Relaxed structures from a DFT study of B on Si's site at the I3 (T2) stacking fault on (0001) in Si (P63/mmc)

They can include metastable forms, forms that only their symmetry keeps from distorting, and reference structures, such as a clean host or a free molecule. Many lattices were held, and may come from another functional. Learned potentials proposed many of the starting structures, and made any amorphous part.

A periodic cell with the fault and a point defect at one site (1 B and 239 Si atoms, charge -1), relaxed in r2SCAN:
240
Lattice="11.487 -6.632 0 0 13.264 0 0 0 31.6319" pbc="T T T"
Si 5.744 -3.315 0.034
Si 9.574 -3.317 0.034
Si 0.001 0 0.035
Si 3.829 -0.001 0.031
Si 7.657 0 0.035
Si 1.914 3.316 0.031
Si 5.744 3.316 0.031
Si 9.571 3.315 0.034
Si 0.001 6.631 0.034
Si 3.829 6.631 0.035
Si 7.657 6.631 0.034
Si 1.915 9.949 0.034
Si 5.743 -3.313 2.405
Si 9.574 -3.317 2.405
Si 0.002 0.002 2.407
Si 3.829 0.001 2.401
Si 7.655 0.002 2.407
Si 1.915 3.316 2.401
Si 5.742 3.316 2.401
Si 9.57 3.315 2.405
Si 0.002 6.631 2.405
Si 3.829 6.63 2.407
Si 7.655 6.631 2.405
Si 1.914 9.951 2.405
Si 7.658 -4.421 3.205
Si 1.918 -1.102 3.212
Si 5.74 -1.102 3.212
Si 9.572 -1.105 3.204
Si 0.004 2.213 3.212
Si 3.829 2.211 3.203
Si 7.654 2.213 3.212
Si 1.915 5.523 3.212
Si 5.743 5.523 3.212
Si 9.573 5.527 3.204
Si 0 8.843 3.205
Si 3.829 8.842 3.204
Si 7.657 -4.421 5.575
Si 1.923 -1.096 5.586
Si 5.734 -1.096 5.586
Si 9.573 -1.105 5.574
Si 0.011 2.215 5.586
Si 3.829 2.212 5.571
Si 7.646 2.214 5.586
Si 1.917 5.516 5.586
Si 5.74 5.516 5.586
Si 9.571 5.527 5.574
Si 0 8.843 5.575
Si 3.828 8.845 5.574
Si 11.485 -6.632 6.375
Si 5.742 -3.312 6.375
Si 9.575 -3.317 6.375
Si 3.828 0.02 6.409
Si 7.658 0 6.375
Si 1.93 3.307 6.409
Si 5.726 3.307 6.409
Si 9.569 3.315 6.375
Si 0.002 6.63 6.375
Si 3.828 6.634 6.375
Si 7.654 6.63 6.374
Si 1.914 9.953 6.374
Si 5.741 -3.309 8.743
Si 9.578 -3.318 8.743
Si 0.004 0.002 8.743
Si 7.653 0.003 8.743
Si 9.566 3.314 8.743
Si 0.004 6.628 8.743
Si 3.828 6.628 8.743
Si 7.653 6.629 8.743
Si 1.915 9.954 8.743
Si 3.828 0.056 8.789
Si 1.961 3.288 8.789
Si 5.696 3.29 8.789
Si 7.657 -4.42 9.533
Si 1.922 -1.097 9.54
Si 5.735 -1.096 9.541
Si 9.57 -1.104 9.534
Si 0.01 2.214 9.54
Si 7.647 2.214 9.541
Si 1.917 5.516 9.54
Si 5.74 5.517 9.54
Si 9.573 5.528 9.534
Si 0 8.843 9.533
Si 3.829 8.842 9.534
Si 3.829 2.212 9.798
Si 7.658 -4.421 11.903
Si 9.575 -1.108 11.905
Si 1.96 -1.047 11.91
Si 5.698 -1.045 11.911
Si 0.074 2.219 11.911
B 3.828 2.211 11.903
Si 7.583 2.221 11.911
Si 1.943 5.457 11.91
Si 5.715 5.458 11.91
Si 9.568 5.524 11.905
Si 0 8.842 11.904
Si 3.83 8.847 11.905
Si 3.828 0.255 12.599
Si 2.134 3.188 12.6
Si 5.521 3.189 12.599
Si 5.737 -3.279 12.681
Si 9.608 -3.329 12.681
Si 0.004 0.001 12.679
Si 7.654 0.003 12.679
Si 9.537 3.303 12.681
Si 0.028 6.607 12.681
Si 3.828 6.627 12.679
Si 7.63 6.607 12.681
Si 1.922 9.984 12.681
Si 5.743 -3.312 15.03
Si 9.578 -3.318 15.03
Si 0.009 0.003 15.03
Si 3.83 0.031 14.967
Si 7.651 0.004 15.031
Si 1.943 3.299 14.968
Si 5.717 3.299 14.967
Si 9.569 3.314 15.03
Si 0.004 6.627 15.03
Si 3.83 6.621 15.03
Si 7.656 6.627 15.03
Si 1.918 9.951 15.03
Si 3.83 -2.181 15.792
Si 7.661 -2.208 15.821
Si 1.927 1.111 15.821
Si 5.732 1.111 15.821
Si 9.572 1.101 15.821
Si 0.027 4.405 15.792
Si 3.829 4.406 15.821
Si 7.632 4.405 15.792
Si 11.485 4.423 15.82
Si 1.919 7.737 15.821
Si 5.74 7.737 15.82
Si 9.574 7.732 15.821
Si 3.83 -2.2 18.174
Si 7.661 -2.212 18.194
Si 1.918 1.105 18.193
Si 5.743 1.105 18.193
Si 9.575 1.102 18.194
Si 0.012 4.413 18.174
Si 3.83 4.417 18.193
Si 7.649 4.414 18.174
Si 1.917 7.738 18.194
Si 5.743 7.738 18.193
Si 9.572 7.734 18.194
Si -0.001 11.052 18.193
Si 5.741 -3.313 18.983
Si 9.58 -3.317 18.983
Si 0.002 -0.001 18.989
Si 3.83 0.001 18.992
Si 7.658 -0.001 18.99
Si 1.918 3.313 18.992
Si 5.743 3.313 18.992
Si 9.568 3.316 18.983
Si 0.004 6.624 18.983
Si 3.83 6.629 18.989
Si 7.657 6.624 18.983
Si 1.92 9.951 18.983
Si 5.742 -3.316 21.337
Si 9.576 -3.317 21.337
Si 0.001 -0.002 21.342
Si 3.83 -0.002 21.344
Si 7.659 -0.002 21.343
Si 1.916 3.314 21.344
Si 5.745 3.314 21.344
Si 9.571 3.315 21.337
Si 0.002 6.627 21.337
Si 3.83 6.63 21.342
Si 7.658 6.628 21.337
Si 1.918 9.948 21.337
Si 7.659 -4.423 22.132
Si 1.915 -1.107 22.141
Si 5.745 -1.107 22.141
Si 9.574 -1.107 22.139
Si 0.001 2.209 22.141
Si 3.83 2.209 22.142
Si 7.659 2.209 22.141
Si 1.916 5.525 22.141
Si 5.745 5.525 22.141
Si 9.573 5.525 22.139
Si 0.001 8.841 22.132
Si 3.83 8.842 22.139
Si 7.659 -4.422 24.508
Si 1.915 -1.107 24.514
Si 5.745 -1.107 24.514
Si 9.574 -1.107 24.512
Si 0.001 2.209 24.514
Si 3.83 2.209 24.514
Si 7.659 2.209 24.514
Si 1.915 5.526 24.513
Si 5.745 5.526 24.514
Si 9.573 5.525 24.512
Si 0.001 8.842 24.508
Si 3.83 8.842 24.512
Si 5.745 -3.318 25.315
Si 9.573 -3.318 25.315
Si 3.83 -0.002 25.316
Si 7.66 -0.002 25.316
Si 1.915 3.315 25.316
Si 5.745 3.315 25.316
Si 9.574 3.314 25.315
Si 0.001 6.632 25.315
Si 3.83 6.632 25.315
Si 7.659 6.632 25.315
Si 1.915 9.946 25.315
Si 0 13.262 25.315
Si 5.744 -3.317 27.687
Si 9.572 -3.317 27.687
Si 0 -0.001 27.686
Si 3.829 -0.001 27.687
Si 7.659 -0.001 27.687
Si 1.915 3.315 27.687
Si 5.744 3.315 27.687
Si 9.574 3.315 27.687
Si 0 6.632 27.687
Si 3.829 6.632 27.686
Si 7.659 6.632 27.687
Si 1.915 9.946 27.687
Si 7.659 -4.422 28.491
Si 1.915 -1.106 28.489
Si 5.745 -1.106 28.489
Si 9.573 -1.106 28.491
Si 0 2.21 28.489
Si 3.83 2.21 28.489
Si 7.659 2.21 28.489
Si 1.915 5.527 28.489
Si 5.744 5.527 28.489
Si 9.573 5.526 28.491
Si 0.001 8.842 28.491
Si 3.83 8.842 28.491
Si 7.658 -4.421 30.863
Si 1.914 -1.105 30.861
Si 5.744 -1.105 30.861
Si 9.572 -1.105 30.863
Si 0 2.21 30.861
Si 3.829 2.211 30.86
Si 7.658 2.21 30.861
Si 1.915 5.527 30.861
Si 5.744 5.527 30.861
Si 9.573 5.527 30.863
Si 0 8.843 30.863
Si 3.829 8.842 30.863

A periodic cell with the fault and a point defect at one site (1 B and 239 Si atoms, charge -1), relaxed in r2SCAN:
240
Lattice="11.487 -6.632 0 0 13.264 0 0 0 31.6319" pbc="T T T"
Si 5.741 -3.308 0.035
Si 9.581 -3.319 0.035
Si 0 -0.001 0.039
Si 7.658 -0.001 0.039
Si 9.564 3.313 0.035
Si 0.006 6.625 0.035
Si 3.829 6.632 0.039
Si 7.651 6.625 0.035
Si 1.916 9.956 0.035
Si 3.829 0.036 0.097
Si 1.946 3.297 0.097
Si 5.712 3.297 0.096
Si 5.736 -3.278 2.403
Si 9.611 -3.327 2.403
Si 0.003 0.001 2.408
Si 7.657 0.001 2.408
Si 9.536 3.305 2.403
Si 0.029 6.605 2.403
Si 3.83 6.63 2.408
Si 7.631 6.605 2.403
Si 1.925 9.986 2.403
Si 3.83 0.257 2.485
Si 2.138 3.188 2.485
Si 5.523 3.188 2.485
Si 7.659 -4.421 3.183
Si 9.578 -1.108 3.187
Si 1.961 -1.045 3.179
Si 5.699 -1.045 3.179
Si 0.076 2.22 3.179
B 3.831 2.211 3.186
Si 7.584 2.22 3.179
Si 1.946 5.457 3.179
Si 5.715 5.457 3.179
Si 9.569 5.524 3.187
Si 0.001 8.843 3.183
Si 3.83 8.848 3.187
Si 3.832 2.211 5.289
Si 1.925 -1.096 5.547
Si 5.738 -1.096 5.548
Si 0.013 2.214 5.547
Si 7.649 2.214 5.548
Si 1.92 5.516 5.547
Si 5.743 5.516 5.547
Si 7.66 -4.421 5.553
Si 9.574 -1.104 5.555
Si 9.576 5.528 5.555
Si 0.002 8.843 5.553
Si 3.831 8.842 5.555
Si 5.745 -3.309 6.345
Si 9.58 -3.318 6.345
Si 0.006 0.003 6.345
Si 7.656 0.003 6.345
Si 3.831 0.056 6.3
Si 1.965 3.288 6.299
Si 5.698 3.289 6.299
Si 9.569 3.314 6.345
Si 0.007 6.629 6.345
Si 3.831 6.628 6.345
Si 7.655 6.629 6.345
Si 1.917 9.955 6.345
Si 5.746 -3.312 8.714
Si 9.578 -3.317 8.714
Si 0.001 0 8.713
Si 3.831 0.02 8.68
Si 7.661 0 8.713
Si 1.933 3.307 8.679
Si 5.729 3.307 8.679
Si 9.572 3.315 8.714
Si 0.005 6.631 8.714
Si 3.831 6.634 8.713
Si 7.657 6.631 8.714
Si 1.917 9.952 8.714
Si 7.66 -4.421 9.514
Si 1.926 -1.096 9.502
Si 5.737 -1.096 9.502
Si 9.576 -1.105 9.513
Si 0.014 2.215 9.502
Si 3.832 2.212 9.517
Si 7.649 2.215 9.502
Si 1.92 5.516 9.502
Si 5.743 5.516 9.502
Si 9.574 5.527 9.513
Si 0.003 8.843 9.514
Si 3.831 8.845 9.513
Si 7.66 -4.421 11.885
Si 1.92 -1.102 11.877
Si 5.742 -1.102 11.877
Si 9.574 -1.105 11.885
Si 0.006 2.213 11.877
Si 3.831 2.211 11.887
Si 7.656 2.213 11.877
Si 1.917 5.523 11.877
Si 5.745 5.523 11.877
Si 9.575 5.527 11.885
Si 0.002 8.843 11.885
Si 3.831 8.842 11.885
Si 5.745 -3.313 12.679
Si 9.576 -3.316 12.679
Si 0.004 0.002 12.677
Si 3.831 0.001 12.683
Si 7.657 0.002 12.677
Si 1.917 3.316 12.683
Si 5.744 3.316 12.683
Si 9.572 3.316 12.679
Si 0.003 6.631 12.679
Si 3.831 6.629 12.677
Si 7.658 6.631 12.679
Si 1.917 9.951 12.679
Si 5.744 -3.315 15.033
Si 9.574 -3.316 15.033
Si 0.002 0.001 15.031
Si 3.83 0 15.036
Si 7.658 0.001 15.031
Si 1.915 3.316 15.036
Si 5.744 3.316 15.036
Si 9.572 3.316 15.033
Si 0.002 6.632 15.033
Si 3.83 6.631 15.031
Si 7.658 6.632 15.033
Si 1.915 9.949 15.033
Si 9.573 -5.527 15.83
Si 3.83 -2.211 15.833
Si 7.659 -2.21 15.83
Si 1.915 1.105 15.833
Si 5.744 1.105 15.833
Si 9.573 1.105 15.83
Si 0 4.422 15.833
Si 3.83 4.422 15.833
Si 7.659 4.422 15.833
Si 1.916 7.738 15.83
Si 5.744 7.738 15.83
Si 0 11.054 15.83
Si 9.572 -5.527 18.205
Si 3.828 -2.211 18.207
Si 7.657 -2.211 18.205
Si 11.486 -2.211 18.207
Si 1.913 1.105 18.207
Si 5.743 1.105 18.207
Si 9.572 1.105 18.205
Si 3.828 4.422 18.207
Si 7.658 4.422 18.207
Si 1.914 7.737 18.205
Si 5.743 7.737 18.205
Si -0.001 11.053 18.205
Si 11.486 -6.632 19.004
Si 5.743 -3.317 19.005
Si 9.571 -3.316 19.005
Si 3.828 0 19.005
Si 7.658 0 19.004
Si 1.914 3.316 19.005
Si 5.743 3.316 19.005
Si 9.573 3.316 19.005
Si -0.001 6.633 19.004
Si 3.828 6.633 19.004
Si 7.658 6.633 19.005
Si 1.914 9.947 19.005
Si 9.57 -3.316 21.358
Si 3.827 -0.001 21.358
Si 7.657 -0.001 21.357
Si 11.485 0 21.358
Si 1.912 3.316 21.358
Si 5.742 3.316 21.358
Si 9.571 3.316 21.358
Si 3.827 6.633 21.357
Si 7.657 6.632 21.358
Si 11.484 6.631 21.357
Si 1.912 9.947 21.358
Si 5.742 9.947 21.358
Si 11.484 -4.422 22.155
Si 5.743 -1.106 22.155
Si 9.571 -1.106 22.159
Si 3.827 2.21 22.155
Si 7.657 2.21 22.155
Si 11.485 2.21 22.159
Si 1.913 5.527 22.155
Si 5.742 5.527 22.155
Si 9.57 5.526 22.159
Si 3.827 8.842 22.159
Si 7.656 8.842 22.159
Si 1.912 12.158 22.155
Si 11.484 -4.423 24.527
Si 5.743 -1.106 24.527
Si 9.57 -1.106 24.533
Si 3.827 2.21 24.527
Si 7.657 2.209 24.527
Si 11.485 2.21 24.532
Si 1.913 5.527 24.527
Si 5.741 5.527 24.527
Si 9.571 5.526 24.533
Si 3.827 8.842 24.533
Si 7.656 8.842 24.533
Si 1.911 12.158 24.527
Si 5.742 -3.315 25.334
Si 9.572 -3.318 25.335
Si -0.001 0 25.335
Si 3.827 -0.002 25.326
Si 7.655 0 25.335
Si 1.911 3.316 25.326
Si 5.743 3.316 25.326
Si 9.569 3.314 25.334
Si -0.001 6.631 25.334
Si 3.827 6.63 25.335
Si 7.654 6.631 25.335
Si 1.912 9.949 25.335
Si 5.742 -3.312 27.707
Si 9.575 -3.319 27.707
Si 0.003 0.002 27.708
Si 3.828 -0.001 27.694
Si 7.653 0.002 27.708
Si 1.913 3.315 27.694
Si 5.742 3.315 27.694
Si 9.567 3.313 27.707
Si 0.002 6.629 27.707
Si 3.828 6.627 27.708
Si 7.653 6.629 27.707
Si 1.913 9.952 27.707
Si 7.657 -4.422 28.505
Si 1.919 -1.101 28.514
Si 5.736 -1.101 28.514
Si 9.57 -1.105 28.502
Si 0.006 2.212 28.514
Si 3.828 2.21 28.486
Si 7.649 2.213 28.514
Si 11.486 2.21 28.505
Si 1.915 5.518 28.514
Si 5.741 5.518 28.514
Si 9.572 5.527 28.502
Si 3.828 8.841 28.502
Si 3.829 2.21 30.845
Si 7.658 -4.422 30.876
Si 1.931 -1.089 30.889
Si 5.726 -1.089 30.889
Si 9.573 -1.106 30.871
Si 0.023 2.217 30.889
Si 7.635 2.217 30.889
Si 1.921 5.503 30.889
Si 5.737 5.503 30.889
Si 9.572 5.526 30.871
Si 0 8.842 30.876
Si 3.829 8.843 30.871

A periodic cell with the fault and a point defect at one site (1 B and 239 Si atoms, charge -1), relaxed in r2SCAN:
240
Lattice="11.487 -6.632 0 0 13.264 0 0 0 31.6319" pbc="T T T"
Si 9.617 -3.376 0.011
Si 5.739 -3.314 0.019
B 0.001 0 0.017
Si 3.754 -0.009 0.011
Si 7.658 0 0.015
Si 1.869 3.256 0.011
Si 5.748 3.318 0.019
Si 9.602 3.385 0.011
Si 0 6.627 0.019
Si 3.829 6.632 0.015
Si 7.733 6.623 0.011
Si 1.885 10.017 0.011
Si 0 0 2.12
Si 5.744 -3.316 2.387
Si 9.581 -3.324 2.379
Si 3.818 -0.003 2.379
Si 7.658 0.001 2.385
Si 1.906 3.308 2.379
Si 5.743 3.316 2.387
Si 9.576 3.327 2.379
Si 0 6.633 2.387
Si 3.829 6.632 2.385
Si 7.669 6.629 2.379
Si 1.912 9.959 2.379
Si 1.867 -1.078 3.131
Si 0 2.155 3.131
Si 9.621 5.555 3.131
Si 7.662 -4.423 3.177
Si 5.738 -1.102 3.177
Si 9.573 -1.111 3.176
Si 3.825 2.209 3.177
Si 7.663 2.215 3.176
Si 1.914 5.52 3.176
Si 5.75 5.53 3.176
Si 0 8.848 3.177
Si 3.824 8.846 3.176
Si 7.657 -4.42 5.545
Si 1.898 -1.095 5.511
Si 5.741 -1.103 5.546
Si 9.573 -1.109 5.546
Si 0 2.191 5.511
Si 3.83 2.212 5.545
Si 7.662 2.213 5.546
Si 1.915 5.523 5.546
Si 5.747 5.529 5.546
Si 9.59 5.537 5.511
Si 0 8.842 5.545
Si 3.826 8.845 5.546
Si 5.743 -3.315 6.346
Si 9.581 -3.324 6.334
Si 0.001 0 6.349
Si 3.818 -0.003 6.334
Si 7.658 0.001 6.345
Si 1.906 3.308 6.334
Si 5.745 3.317 6.345
Si 9.576 3.328 6.334
Si 0 6.631 6.346
Si 3.829 6.632 6.345
Si 7.67 6.629 6.334
Si 1.912 9.96 6.334
Si 5.744 -3.316 8.715
Si 9.576 -3.318 8.707
Si 0 0 8.717
Si 3.825 -0.002 8.708
Si 7.658 0 8.715
Si 1.911 3.314 8.708
Si 5.743 3.316 8.715
Si 9.573 3.321 8.707
Si 0 6.633 8.715
Si 3.829 6.632 8.715
Si 7.662 6.63 8.707
Si 1.914 9.953 8.707
Si 7.661 -4.423 9.512
Si 1.914 -1.105 9.518
Si 5.742 -1.104 9.514
Si 9.573 -1.107 9.514
Si 0.001 2.21 9.518
Si 3.827 2.21 9.512
Si 7.66 2.212 9.514
Si 1.915 5.525 9.514
Si 5.746 5.528 9.514
Si 9.574 5.528 9.518
Si 0 8.846 9.512
Si 3.827 8.844 9.514
Si 7.659 -4.422 11.886
Si 1.915 -1.105 11.89
Si 5.743 -1.104 11.887
Si 9.573 -1.106 11.887
Si 0 2.211 11.89
Si 3.828 2.21 11.886
Si 7.659 2.211 11.887
Si 1.915 5.526 11.887
Si 5.745 5.528 11.887
Si 9.573 5.527 11.89
Si 0 8.844 11.886
Si 3.828 8.843 11.887
Si 5.744 -3.316 12.684
Si 9.572 -3.316 12.687
Si 0 0 12.688
Si 3.829 0.001 12.687
Si 7.658 0 12.685
Si 1.915 3.316 12.687
Si 5.743 3.316 12.684
Si 9.573 3.316 12.687
Si 0 6.633 12.684
Si 3.829 6.632 12.685
Si 7.658 6.633 12.687
Si 1.914 9.948 12.687
Si 5.744 -3.316 15.038
Si 9.573 -3.315 15.041
Si 0.001 0 15.041
Si 3.83 0.001 15.041
Si 7.659 0 15.039
Si 1.916 3.317 15.041
Si 5.744 3.316 15.038
Si 9.573 3.316 15.04
Si 0.001 6.632 15.038
Si 3.83 6.632 15.038
Si 7.658 6.633 15.04
Si 1.915 9.948 15.041
Si 9.573 -5.526 15.838
Si 3.83 -2.211 15.838
Si 7.658 -2.21 15.838
Si 1.915 1.106 15.838
Si 5.745 1.106 15.838
Si 9.573 1.105 15.838
Si 0 4.422 15.838
Si 3.83 4.422 15.838
Si 7.658 4.421 15.838
Si 1.915 7.737 15.838
Si 5.743 7.738 15.838
Si 0 11.053 15.838
Si 9.573 -5.526 18.212
Si 3.83 -2.211 18.213
Si 7.657 -2.21 18.213
Si 1.915 1.106 18.212
Si 5.745 1.106 18.213
Si 9.573 1.104 18.213
Si 0 4.422 18.213
Si 3.83 4.422 18.213
Si 7.658 4.421 18.213
Si 1.915 7.736 18.213
Si 5.743 7.738 18.213
Si 0 11.053 18.212
Si 5.744 -3.316 19.013
Si 9.572 -3.315 19.009
Si 0.001 0 19.01
Si 3.831 0.001 19.009
Si 7.659 0 19.013
Si 1.916 3.317 19.01
Si 5.744 3.316 19.013
Si 9.573 3.315 19.01
Si 0.001 6.632 19.013
Si 3.83 6.632 19.013
Si 7.658 6.633 19.009
Si 1.915 9.947 19.009
Si 5.744 -3.316 21.368
Si 9.572 -3.316 21.362
Si 0 0 21.362
Si 3.83 0.001 21.362
Si 7.658 0 21.367
Si 1.916 3.316 21.362
Si 5.743 3.316 21.368
Si 9.573 3.315 21.362
Si 0 6.632 21.368
Si 3.829 6.632 21.367
Si 7.657 6.633 21.362
Si 1.914 9.947 21.362
Si 7.66 -4.422 22.166
Si 1.916 -1.106 22.157
Si 5.742 -1.104 22.165
Si 9.573 -1.107 22.165
Si 0 2.212 22.157
Si 3.828 2.21 22.166
Si 7.66 2.211 22.165
Si 1.915 5.525 22.165
Si 5.745 5.528 22.165
Si 9.571 5.526 22.157
Si 0 8.844 22.166
Si 3.828 8.843 22.165
Si 7.662 -4.424 24.54
Si 1.915 -1.105 24.527
Si 5.74 -1.103 24.539
Si 9.573 -1.11 24.539
Si 0 2.21 24.527
Si 3.825 2.208 24.54
Si 7.662 2.213 24.539
Si 1.915 5.522 24.539
Si 5.748 5.529 24.539
Si 9.573 5.527 24.527
Si 0 8.847 24.54
Si 3.825 8.845 24.539
Si 5.745 -3.317 25.334
Si 9.578 -3.322 25.346
Si 0 0 25.318
Si 3.821 -0.003 25.346
Si 7.658 0 25.337
Si 1.909 3.31 25.346
Si 5.743 3.315 25.333
Si 9.574 3.324 25.346
Si 0 6.633 25.334
Si 3.829 6.632 25.337
Si 7.666 6.629 25.346
Si 1.913 9.956 25.346
Si 5.743 -3.316 27.703
Si 9.59 -3.333 27.721
Si 0 0 27.677
Si 3.806 -0.007 27.721
Si 7.658 0 27.707
Si 1.897 3.299 27.721
Si 5.744 3.316 27.703
Si 9.578 3.339 27.721
Si 0 6.632 27.703
Si 3.829 6.632 27.707
Si 7.681 6.625 27.721
Si 1.909 9.971 27.721
Si 7.658 -4.421 28.503
Si 5.735 -1.103 28.499
Si 9.575 -1.114 28.499
Si 3.829 2.211 28.503
Si 7.665 2.217 28.498
Si 1.912 5.518 28.499
Si 5.752 5.529 28.498
Si 0 8.843 28.503
Si 3.823 8.849 28.499
Si 1.883 -1.087 28.56
Si 0 2.174 28.56
Si 9.604 5.545 28.561
Si 7.66 -4.422 30.872
Si 5.706 -1.094 30.867
Si 9.581 -1.142 30.867
Si 1.693 -0.978 30.949
Si 0 1.955 30.949
Si 3.827 2.209 30.872
Si 7.687 2.238 30.867
Si 1.906 5.489 30.867
Si 5.781 5.538 30.867
Si 9.795 5.655 30.95
Si 0 8.845 30.872
Si 3.801 8.869 30.867
